Relaxed point defects in Ta2MnAl3 (P63/mmc)

Each is one defect in a periodic cell, named by the atoms that it adds and removes. Nearby atoms may have rearranged, and its site needn't be the most stable one. Unless it was free, the lattice is the bulk crystal's, which may come from another functional.

One Ta vacancy (Al24Mn8Ta15, net moment 0.2 μB), relaxed in r2SCAN+rVV10:
47
Lattice="5.0884 0 8.1437 5.0884 0 -8.1437 -5.0884 8.7592 0" pbc="T T T"
Al 3.803 0.717 -6.11
Al 2.52 2.894 -6.092
Al 1.241 5.108 -6.125
Al -0.005 7.28 -6.147
Ta 2.535 7.309 -4.551
Ta 5.092 2.926 -4.5
Mn 5.104 0.006 -4.085
Mn 2.406 4.281 -3.988
Ta 2.59 1.411 -3.611
Ta -0.016 5.866 -3.598
Al 5.113 1.473 -2.032
Al 3.783 3.596 -2.02
Al 6.374 3.637 -2.023
Al 2.481 5.822 -2.026
Al -1.273 8.014 -2.039
Al 1.3 8.027 -2.032
Al 3.818 8.035 -2.031
Ta 2.583 1.392 -0.473
Ta 7.663 1.462 -0.501
Ta 5.081 5.827 -0.504
Ta -0.029 5.883 -0.482
Mn 2.341 4.25 -0.103
Mn 5.102 -0.001 -0.001
Mn 0.017 0.094 -0.022
Mn -2.46 4.336 0
Al -0.004 2.909 0.465
Ta 5.094 2.921 0.488
Ta -2.539 7.294 0.502
Ta 2.55 7.31 0.492
Al 3.819 0.736 2.038
Al 6.389 0.723 2.021
Al 2.562 2.892 2.023
Al 1.244 5.123 2.028
Al 3.8 5.116 1.954
Al -0.005 7.276 2.04
Al 1.321 0.7 2.055
Al -1.299 5.141 2.121
Ta 5.062 2.931 3.528
Ta 2.556 7.294 3.57
Mn 2.532 4.374 4.043
Mn 5.103 0.003 4.068
Ta 2.582 1.479 4.578
Ta -0.002 5.819 4.582
Al 5.3 1.603 6.048
Al 4.011 3.738 6.047
Al 2.548 5.846 6.107
Al 1.289 8.014 6.11

One Mn vacancy (Al24Mn7Ta16, net moment 3.7 μB), relaxed in r2SCAN+rVV10:
47
Lattice="5.0884 0 8.1437 5.0884 0 -8.1437 -5.0884 8.7592 0" pbc="T T T"
Al 3.807 0.735 -6.269
Al 0 7.296 -6.286
Al 2.545 2.9 -6.104
Al 1.259 5.128 -6.108
Ta 5.088 2.918 -4.591
Ta 2.541 7.314 -4.569
Mn 0 8.746 -4.167
Mn 2.533 4.38 -4.072
Ta 2.541 1.445 -3.575
Ta 0 5.833 -3.597
Al 5.088 1.467 -2.073
Al 3.828 3.637 -2.05
Al 6.349 3.637 -2.05
Al -1.287 8.027 -2.064
Al 1.287 8.027 -2.064
Al 1.259 3.631 -2.036
Al 2.545 5.859 -2.04
Al 3.807 8.024 -1.875
Ta 2.606 1.485 -0.509
Ta 7.57 1.485 -0.509
Ta 0 5.84 -0.487
Ta 5.088 5.764 -0.5
Mn 5.088 0 0
Mn -2.544 4.38 0
Mn 2.544 4.38 0
Ta 5.088 2.919 0.487
Ta 0 2.996 0.5
Ta -2.482 7.274 0.509
Ta 2.482 7.274 0.509
Al 1.281 0.735 1.875
Al 2.544 2.9 2.04
Al 3.83 5.128 2.036
Al 3.801 0.732 2.064
Al 6.375 0.732 2.064
Al -1.26 5.122 2.05
Al 1.26 5.122 2.05
Al 0 7.292 2.073
Ta 5.088 2.926 3.597
Ta 2.548 7.314 3.575
Mn 2.556 4.38 4.072
Mn 5.088 0.013 4.167
Ta 2.548 1.445 4.569
Ta 0 5.842 4.591
Al 3.83 3.631 6.108
Al 2.544 5.859 6.104
Al 5.088 1.464 6.286
Al 1.281 8.024 6.269

One Al vacancy (Al23Mn8Ta16), relaxed in r2SCAN+rVV10:
47
Lattice="5.0884 0 8.1437 5.0884 0 -8.1437 -5.0884 8.7592 0" pbc="T T T"
Al 3.806 0.743 -6.108
Al 2.544 2.92 -6.108
Al 1.264 5.142 -6.108
Al 0.021 7.312 -6.108
Ta 2.544 7.333 -4.562
Ta 5.03 2.945 -4.55
Mn 5.125 0.02 -4.081
Mn 2.544 4.418 -4.046
Ta 2.544 1.441 -3.581
Ta 0.018 5.835 -3.578
Al 6.346 3.633 -2.061
Al -1.283 8 -2.06
Al 5.088 1.468 -2.036
Al 1.258 3.633 -2.011
Al 3.83 3.633 -2.011
Al 1.283 8 -2.012
Al 3.806 8 -2.012
Al 2.544 5.827 -1.931
Ta 2.544 1.4 -0.553
Ta 7.633 1.441 -0.491
Ta -0.018 5.835 -0.494
Ta 5.106 5.835 -0.494
Mn 0.037 0.02 0.009
Mn 5.052 0.02 0.009
Mn -2.544 4.418 -0.026
Mn 2.544 4.105 0.145
Ta -0.058 2.945 0.478
Ta 5.147 2.945 0.478
Ta -2.544 7.333 0.49
Ta 2.544 7.303 0.521
Al 6.37 0.743 2.036
Al 1.307 1.001 2.036
Al 3.781 1.001 2.036
Al -1.264 5.142 2.036
Al 1.247 5.083 2.036
Al 3.841 5.083 2.036
Al -0.021 7.312 2.036
Ta 5.147 2.945 3.594
Ta 2.544 7.303 3.551
Mn 2.544 4.105 3.927
Mn 5.052 0.02 4.063
Ta 2.544 1.4 4.625
Ta -0.018 5.835 4.566
Al 2.544 5.827 6.002
Al 5.088 1.468 6.108
Al 3.83 3.633 6.083
Al 1.283 8 6.084
